Relaxed point defects in BaTa4O6 (P4/mmm)

Each is one defect in a periodic cell, named by the atoms that it adds and removes. Nearby atoms may have rearranged, and its site needn't be the most stable one. Unless it was free, the lattice is the bulk crystal's, which may come from another functional.

One interstitial He atom (Ba2HeO12Ta8), relaxed in r2SCAN with the lattice free:
23
Lattice="-4.1903 -4.1903 0 -8.3806 0 0 20.9515 0 -8.2332" pbc="T T T"
O 8.437 -4.135 -8.175
O 12.627 -4.135 -8.175
Ba 10.532 -2.039 -8.193
Ba 14.722 -2.039 -8.008
O 6.342 -4.132 -6.188
O 10.532 -4.137 -6.188
O 8.434 -2.039 -6.188
O 12.629 -2.039 -6.188
Ta 4.246 -4.135 -6.07
Ta 8.437 -4.135 -6.07
Ta -2.039 -4.134 -4.065
Ta 2.151 -4.136 -4.065
Ta 0.055 -2.039 -4.065
O 2.151 -2.039 -4.146
Ta 4.247 -2.039 -4.065
O 6.342 -2.039 -4.085
He 2.151 -2.039 -2.077
Ta -4.134 -4.135 -2.047
Ta 0.056 -4.135 -2.047
O -6.229 -4.186 -1.943
O -2.039 -4.083 -1.943
O -4.083 -2.039 -1.943
O 0.005 -2.039 -1.943
